Relaxed structures: R3m InSe(0001) on I4/mmm K2MgH4(001)

6 cells of InSe(0001) on 5 of K2MgH4(001), with [1-210] along [010]; the film is strained by −0.9% and −4.6% in the plane and +2.0% along its normal. The learned potential PET-MAD placed the film on the substrate, for up to three pairs of terminations. DFT then relaxed up to 6 Å on each side of the interface, with the rest of the substrate held and the rest of the film rigid, and the same atoms of each slab alone.

The interface (60 H, 36 In, 30 K, 15 Mg and 36 Se atoms), relaxed in r2SCAN+rVV10:
177
Lattice="3.9862 0 0 0 19.9309 0 0 0 57.6" pbc="T T F"
K 1.99 1.988 7.227
H 3.979 3.982 7.191
K 1.99 5.974 7.227
H 3.979 7.968 7.191
K 1.99 9.96 7.227
H 3.979 11.954 7.191
K 1.99 13.947 7.227
H 3.979 15.941 7.191
K 1.99 17.933 7.227
H 3.979 19.927 7.191
H 1.991 0.004 9.181
Mg 3.985 0 9.166
H 0.003 1.993 9.185
H 1.991 3.99 9.181
Mg 3.985 3.986 9.166
H 0.003 5.979 9.185
H 1.991 7.976 9.181
Mg 3.985 7.973 9.166
H 0.003 9.966 9.185
H 1.991 11.963 9.181
Mg 3.985 11.959 9.166
H 0.003 13.952 9.185
H 1.991 15.949 9.181
Mg 3.985 15.945 9.166
H 0.003 17.938 9.185
K 1.987 1.989 11.102
K 1.987 5.975 11.102
K 1.987 9.961 11.102
K 1.987 13.947 11.102
K 1.987 17.933 11.102
H 3.983 -0.001 11.169
H 3.983 3.985 11.169
H 3.983 7.971 11.169
H 3.983 11.957 11.169
H 3.983 15.944 11.169
K 0 0 13.921
H 1.993 1.993 13.871
K 0 3.986 13.921
H 1.993 5.979 13.871
K 0 7.972 13.921
H 1.993 9.965 13.871
K 0 11.959 13.921
H 1.993 13.952 13.871
K 0 15.945 13.921
H 1.993 17.938 13.871
H 1.993 0 15.87
H 0 1.993 15.87
Mg 1.993 1.993 15.87
H 1.993 3.986 15.87
H 0 5.979 15.87
Mg 1.993 5.979 15.87
H 1.993 7.972 15.87
H 0 9.965 15.87
Mg 1.993 9.965 15.87
H 1.993 11.959 15.87
H 0 13.952 15.87
Mg 1.993 13.952 15.87
H 1.993 15.945 15.87
H 0 17.938 15.87
Mg 1.993 17.938 15.87
K 0 0 17.819
K 0 3.986 17.819
K 0 7.972 17.819
K 0 11.959 17.819
K 0 15.945 17.819
H 1.993 1.993 17.869
H 1.993 5.979 17.869
H 1.993 9.965 17.869
H 1.993 13.952 17.869
H 1.993 17.938 17.869
K 2.004 1.996 20.623
H 0.011 4.002 20.571
K 2.003 5.99 20.637
H 0.011 7.974 20.587
K 2.001 9.959 20.633
H 0.006 11.96 20.568
K 2.002 13.962 20.632
H 0.013 15.948 20.585
K 2.005 17.932 20.635
H 0.012 19.92 20.57
H 0.011 1.995 22.546
Mg 0.011 3.997 22.567
H 2.004 3.996 22.562
H 0.013 5.986 22.588
Mg 0.012 7.974 22.592
H 2.005 7.976 22.59
H 0.009 9.967 22.576
Mg 0.006 11.962 22.558
H 1.998 11.962 22.56
H 0.01 13.957 22.572
Mg 0.013 15.949 22.589
H 2.007 15.947 22.587
H 0.014 17.936 22.585
Mg 0.012 19.924 22.566
H 2.005 19.925 22.563
K 1.999 1.995 24.463
K 1.998 9.982 24.531
H 3.983 11.964 24.531
K 1.999 13.944 24.528
H 0.011 0.018 24.553
H 0.01 3.969 24.553
K 2.012 5.979 24.568
H 0.018 7.98 24.587
H 0.019 15.944 24.585
K 2.014 17.942 24.568
Se 0.264 11.963 27.743
Se 2.261 1.995 27.815
Se 0.255 5.329 27.761
Se 2.258 8.645 27.779
Se 2.256 15.278 27.778
Se 0.255 18.593 27.755
In 0.268 3.091 29.113
In 2.247 6.397 29.111
In 0.267 9.726 29.107
In 2.255 13.015 29.108
In 0.264 16.345 29.105
In 2.247 19.651 29.106
In 0.261 3.073 31.892
In 2.255 6.396 31.89
In 0.261 9.716 31.886
In 2.256 13.034 31.887
In 0.261 16.352 31.885
In 2.255 19.674 31.889
Se 2.255 1.999 33.215
Se 0.262 5.321 33.215
Se 2.255 8.643 33.215
Se 0.262 11.965 33.215
Se 2.255 15.286 33.215
Se 0.262 18.608 33.215
Se 0.26 0.902 36.372
Se 2.253 4.224 36.372
Se 0.26 7.546 36.372
Se 2.253 10.868 36.372
Se 0.26 14.19 36.372
Se 2.253 17.512 36.372
In 2.252 1.975 37.701
In 0.26 5.297 37.701
In 2.252 8.619 37.701
In 0.26 11.941 37.701
In 2.252 15.263 37.701
In 0.26 18.584 37.701
In 2.255 1.965 40.483
In 0.262 5.287 40.483
In 2.255 8.608 40.483
In 0.262 11.93 40.483
In 2.255 15.252 40.483
In 0.262 18.574 40.483
Se 0.262 0.892 41.813
Se 2.255 4.214 41.813
Se 0.262 7.535 41.813
Se 2.255 10.857 41.813
Se 0.262 14.179 41.813
Se 2.255 17.501 41.813
Se 0.26 3.117 44.97
Se 2.253 6.439 44.97
Se 0.26 9.761 44.97
Se 2.253 13.082 44.97
Se 0.26 16.404 44.97
Se 2.253 19.726 44.97
In 0.26 0.868 46.299
In 2.252 4.19 46.299
In 0.26 7.512 46.299
In 2.252 10.834 46.299
In 0.26 14.155 46.299
In 2.252 17.477 46.299
In 0.268 0.868 49.083
In 2.261 4.189 49.083
In 0.268 7.511 49.083
In 2.261 10.833 49.083
In 0.268 14.155 49.083
In 2.261 17.477 49.083
Se 0.268 3.117 50.413
Se 2.261 6.439 50.413
Se 0.268 9.761 50.413
Se 2.261 13.082 50.413
Se 0.268 16.404 50.413
Se 2.261 19.726 50.413

The strained slab of R3m InSe(0001) alone (36 In and 36 Se atoms), relaxed in r2SCAN+rVV10:
72
Lattice="3.9862 0 0 0 19.9309 0 0 0 35.84" pbc="T T F"
Se 2.258 2.003 6.604
Se 0.266 5.324 6.604
Se 2.259 8.647 6.603
Se 0.265 11.969 6.603
Se 2.259 15.29 6.602
Se 0.266 18.612 6.603
In 0.265 3.074 7.934
In 2.259 6.396 7.934
In 0.266 9.718 7.932
In 2.258 13.041 7.933
In 0.265 16.362 7.932
In 2.26 19.683 7.934
In 0.257 3.078 10.714
In 2.25 6.4 10.714
In 0.257 9.722 10.714
In 2.25 13.044 10.713
In 0.257 16.365 10.714
In 2.25 19.687 10.714
Se 2.25 2.006 12.04
Se 0.257 5.328 12.04
Se 2.25 8.65 12.04
Se 0.257 11.972 12.04
Se 2.25 15.293 12.04
Se 0.257 18.615 12.04
Se 0.255 0.909 15.197
Se 2.248 4.231 15.197
Se 0.255 7.553 15.197
Se 2.248 10.875 15.197
Se 0.255 14.197 15.197
Se 2.248 17.518 15.197
In 2.248 1.982 16.526
In 0.255 5.304 16.526
In 2.248 8.626 16.526
In 0.255 11.948 16.526
In 2.248 15.27 16.526
In 0.255 18.591 16.526
In 2.251 1.972 19.308
In 0.257 5.294 19.308
In 2.251 8.616 19.308
In 0.257 11.937 19.308
In 2.251 15.259 19.308
In 0.257 18.581 19.308
Se 0.257 0.899 20.638
Se 2.25 4.221 20.638
Se 0.257 7.543 20.638
Se 2.25 10.864 20.638
Se 0.257 14.186 20.638
Se 2.25 17.508 20.638
Se 0.255 3.124 23.795
Se 2.248 6.446 23.795
Se 0.255 9.768 23.795
Se 2.248 13.089 23.795
Se 0.255 16.411 23.795
Se 2.248 19.733 23.795
In 0.255 0.875 25.124
In 2.248 4.197 25.124
In 0.255 7.519 25.124
In 2.248 10.841 25.124
In 0.255 14.162 25.124
In 2.248 17.484 25.124
In 0.264 0.875 27.908
In 2.257 4.197 27.908
In 0.264 7.518 27.908
In 2.257 10.84 27.908
In 0.264 14.162 27.908
In 2.257 17.484 27.908
Se 0.263 3.124 29.238
Se 2.256 6.446 29.238
Se 0.263 9.768 29.238
Se 2.256 13.089 29.238
Se 0.263 16.411 29.238
Se 2.256 19.733 29.238
